Relaxed crystal structures

SrRh6As4 (I4/mmm), relaxed in r2SCAN:
{"group": "I4/mmm", "cell": {"a": 4.041, "c": 23.391}, "sites": [["Sr", "2a", 0, 0, 0], ["Rh", "8g", 0, 0.5, 0.1271], ["Rh", "4d", 0, 0.5, 0.25], ["As", "4e", 0, 0, 0.4295], ["As", "4e", 0, 0, 0.1898]]}

CaRh6As4 (R-3m), relaxed in r2SCAN:
{"group": "R-3m", "cell": {"a": 5.522, "c": 19.596}, "sites": [["Ca", "3a", 0, 0, 0], ["Rh", "18h", 0.4965, 0.5035, 0.0987], ["As", "6c", 0, 0, 0.3281], ["As", "6c", 0, 0, 0.1398]]}
